Relaxed structures from a DFT study of an N dangling bond (backed by two Ga and one Al) near the interface of Si3N4 on the polar faces of Al0.25Ga0.75N

They can include metastable forms and reference structures, such as a clean host or a free molecule. Learned potentials proposed many of the starting structures, and made any amorphous part.

A reaction's end (Al20Ga55H22N146Si50, net moment 1 μB), relaxed in HSE06:
293
Lattice="11.4786 0 0 -0.4415 11.4701 0 -0.3003 -0.2072 23.7841" pbc="T T T"
H 7.357 10.269 0.001
N 10.204 1.194 0.46
N 0.054 6.626 0.537
N 9.179 4.4 0.682
N 7 1.972 0.794
N 3.839 2.709 0.829
N 0.76 3.521 0.835
N 6.103 5.02 0.768
N 2.136 8.894 0.845
N 10.579 9.673 0.832
N 4.314 11.069 0.76
N 5.26 8.034 0.914
N 1.646 0.41 0.954
N 3.113 5.801 0.965
N 8.331 7.35 0.96
N 7.491 10.403 0.991
Ga 8.752 2.491 1.241
Al 0.415 1.674 1.347
Ga 10.162 7.848 1.343
Al 9.267 10.962 1.318
Ga 6.554 0.259 1.404
Ga 3.373 0.888 1.432
Ga 5.695 3.182 1.394
Ga 10.959 4.868 1.394
Ga 1.8 7.044 1.375
Al 0.853 10.184 1.425
Ga 2.588 4.09 1.458
Ga 7.843 5.551 1.469
Al 4.776 6.26 1.456
Ga 7.004 8.617 1.547
Ga 3.914 9.322 1.491
N 9.238 10.932 3.234
N 0.366 1.751 3.266
N 8.801 2.508 3.25
N 10.971 4.841 3.308
N 10.115 7.837 3.302
N 0.872 10.071 3.331
N 6.538 0.195 3.357
N 3.504 0.949 3.379
N 5.67 3.314 3.354
N 2.583 4.049 3.404
N 7.833 5.534 3.386
N 4.837 6.322 3.376
N 1.742 7.107 3.372
N 3.908 9.315 3.416
N 6.959 8.606 3.453
Ga 1.696 0.443 3.913
Ga 10.107 1.237 3.939
Ga 7.006 2.003 3.921
Al 3.05 5.824 3.919
Ga 10.557 9.643 3.933
Ga 3.912 2.749 3.986
Ga 0.811 3.515 3.962
Ga 9.214 4.276 3.956
Al 6.094 5.046 3.981
Ga -0.023 6.601 3.995
Ga 8.341 7.334 3.981
Al 5.225 8.072 4.014
Al 2.149 8.849 3.996
Ga 7.463 10.429 3.967
Ga 4.356 11.137 4.029
N 3.005 5.839 5.847
N 1.701 0.457 5.888
N 10.104 1.223 5.892
N 6.994 1.952 5.895
N 3.901 2.745 5.927
N 0.781 3.539 5.917
N 9.26 4.293 5.904
N 6.112 5.036 5.864
N -0.024 6.554 5.944
N 8.342 7.355 5.916
N 5.199 8.124 5.893
N 2.171 8.848 5.897
N 10.543 9.647 5.883
N 7.43 10.451 5.918
N 4.376 11.125 5.98
Al 6.554 0.208 6.529
Ga 8.767 2.492 6.511
Ga 5.674 3.252 6.532
Ga 2.575 4.047 6.519
Al 10.99 4.796 6.524
Ga 7.88 5.552 6.497
Ga 4.779 6.316 6.515
Al 1.729 7.09 6.49
Ga 10.12 7.869 6.534
Ga 6.982 8.64 6.504
Al 3.901 9.361 6.521
Ga 0.839 10.143 6.546
Ga 9.217 10.913 6.542
Ga 3.459 0.96 6.56
Ga 0.392 1.733 6.555
N 6.541 0.214 8.433
N 10.996 4.787 8.419
N 7.831 5.55 8.432
N 1.73 7.093 8.38
N 6.95 8.624 8.447
N 3.926 9.327 8.411
N 3.427 0.998 8.522
N 0.421 1.698 8.525
N 8.761 2.498 8.453
N 5.635 3.28 8.489
N 2.615 4.005 8.48
N 4.83 6.313 8.474
N 10.11 7.908 8.474
N 0.85 10.188 8.518
N 9.215 10.912 8.493
Ga 9.203 4.307 9.027
Al 6.11 5.03 9.049
Ga -0.034 6.6 9.024
Ga 8.317 7.356 9.014
Al 5.226 8.087 9.026
Ga 10.092 1.233 9.107
Ga 6.985 1.997 9.09
Al 3.901 2.756 9.1
Ga 0.847 3.513 9.129
Ga 3.025 5.812 9.088
Ga 2.158 8.855 9.108
Ga 7.431 10.406 9.083
Ga 4.314 11.131 9.06
Al 1.721 0.451 9.165
Ga 10.563 9.691 9.189
N 6.129 5 10.942
N -0.017 6.641 10.947
N 8.343 7.38 10.922
N 5.212 8.085 10.914
N 10.069 1.295 11.05
N 3.903 2.765 11
N 9.197 4.313 10.95
N 2.965 5.841 11.034
N 7.431 10.411 11.046
N 4.265 11.046 11
N 1.687 0.451 11.087
N 7.039 1.982 11.06
N 0.82 3.496 11.125
N 2.177 8.807 11.076
N 10.557 9.754 11.208
Ga 10.969 4.865 11.526
Ga 6.465 0.169 11.587
Al 0.355 1.708 11.645
Al 8.788 2.579 11.575
Ga 5.669 3.23 11.626
Ga 7.862 5.619 11.579
Ga 4.783 6.271 11.552
Ga 10.098 7.899 11.601
Ga 6.983 8.595 11.561
Al 3.926 9.264 11.597
Ga 3.476 0.966 11.701
Al 1.669 7.072 11.675
Ga 2.603 4.058 11.78
Ga 9.131 11.028 11.752
Ga 0.941 10.117 11.866
H 0.239 1.507 13.223
H 3.706 1.123 13.284
N 6.09 0.034 13.418
N 8.945 2.949 13.381
N 5.005 6.105 13.45
N 6.973 8.275 13.448
N 10.796 5.202 13.453
N 8.075 5.768 13.493
N 1.386 7.16 13.545
N 9.985 7.814 13.492
N 4.049 8.692 13.55
N 5.563 3.146 13.73
N 2.939 4.287 13.658
N 9.017 0.011 13.805
N 1.561 9.835 13.818
H 6.532 3.402 13.947
H -0.021 4.537 13.877
Si 9.152 4.568 13.927
H 4.257 9.623 13.941
Si 8.39 7.411 14.004
Si 5.48 7.616 14.034
Si -0.22 6.844 14.114
Si 4.539 4.659 14.212
H 0.448 2.65 14.309
Si 2.374 8.351 14.312
Si 5.603 1.362 14.448
H 9.309 10.986 14.36
Si 6.949 11.207 14.48
Si 8.839 1.733 14.566
N 0.549 3.393 15.009
N 7.257 1.4 15.144
Si 2.164 3.917 15.126
Si 0.885 10.604 15.117
N 1.516 0.806 15.385
N 10.662 10.653 15.542
N 9.203 4.321 15.594
N 3.357 2.753 15.705
N 5.678 7.665 15.744
N 8.457 7.862 15.709
N 4.652 0.487 15.763
N 10.095 1.843 15.769
N 6.575 10.192 15.773
N 4.685 4.848 15.943
N -0.393 6.801 15.866
Si 10.614 3.463 16.026
N 2.8 8.055 16.003
Si -0.106 0.81 16.142
Si 3.015 1.192 16.14
H 9.041 5.113 16.2
N 1.93 5.265 16.257
Si 7.025 8.604 16.269
Si 9.799 7.591 16.748
Si 4.365 7.942 16.739
Si 4.519 3.359 16.837
N 1.269 10.022 16.754
Si 5.259 10.88 16.765
H 6.402 2.073 16.918
Si 0.473 5.761 17.014
Si 3.425 5.409 17.054
Si -0.379 10.202 17.164
Si 2.501 9.168 17.445
N 4.233 9.589 17.37
N 11.06 4.219 17.469
N 5.677 2.377 17.572
H 6.825 6.028 17.622
N 2.585 1.368 17.787
N 10.28 8.92 17.802
N -0.155 0.32 17.866
N 9.406 6.434 17.936
N 4.048 6.716 17.947
N 6.832 0.143 18.017
N 7.063 8.797 17.98
N 3.485 4.02 18.058
H 2.024 0.634 18.189
H 8.733 2.154 18.538
N 0.581 6.757 18.451
Si 7.92 5.997 18.606
Si 7.357 10.381 18.707
Si 2.666 2.744 18.794
Si 10.053 3.901 18.906
Si 5.892 1.3 18.998
N 9.643 2.218 18.983
N 8.347 4.443 19.188
Si 10.543 6.527 19.25
N 2.104 8.853 19.183
Si 10.355 0.692 19.279
N 8.959 10.682 19.363
Si 6.483 8.146 19.529
Si 10.078 9.286 19.507
Si 4.266 6.293 19.667
N 4.968 -0.05 19.799
N 1.294 3.038 19.824
Si 1.591 7.274 19.784
N 10.923 4.984 19.936
N 3.806 2.308 19.979
N 5.413 4.919 20.027
N 7.477 6.882 20.023
N 2.557 5.873 20.119
N 4.884 7.948 20.108
N 6.62 9.778 20.144
N 6.39 2.501 20.215
N 9.846 7.77 20.204
Si 7.098 4.075 20.287
N 2.13 0.323 20.356
N -0.04 9.89 20.437
Si 1.706 10.067 20.421
Si 1.119 4.667 20.464
Si 3.762 0.743 20.646
Si 4.889 3.379 20.611
Si 4.767 9.751 20.631
Si 1.124 1.607 20.903
N 10.984 0.943 20.999
H -0.396 10.702 20.955
H 0.126 8.217 21.341
N 0.689 7.369 21.394
Si 8.596 7.35 21.366
N 3.136 9.894 21.514
Si 7.227 10.225 21.713
N 8.342 0.377 21.982
N 7.35 4.332 22.029
N 8.323 8.935 22.109
N 0.789 4.834 22.181
N 9.564 6.025 22.221
N 5.532 10.176 22.232
N 4.062 0.943 22.325
H 7.549 0.94 22.305
N 4.513 3.639 22.27
H 7.31 7.234 22.34
Si 9.815 1.285 22.369
N 1.668 2.298 22.393
N 10.118 3.049 22.386
H 5.42 6.126 22.398
Si -0.163 6.238 22.49
Si 8.962 4.416 22.692
Si 5.765 4.748 22.795
Si 4.043 10.833 22.795
Si 3.422 2.414 22.892
Si 0.378 3.358 22.895
H 1.899 8.675 23.609
H 10.24 9.453 23.595
H 7.944 7.178 23.724
H 4.988 7.867 23.679
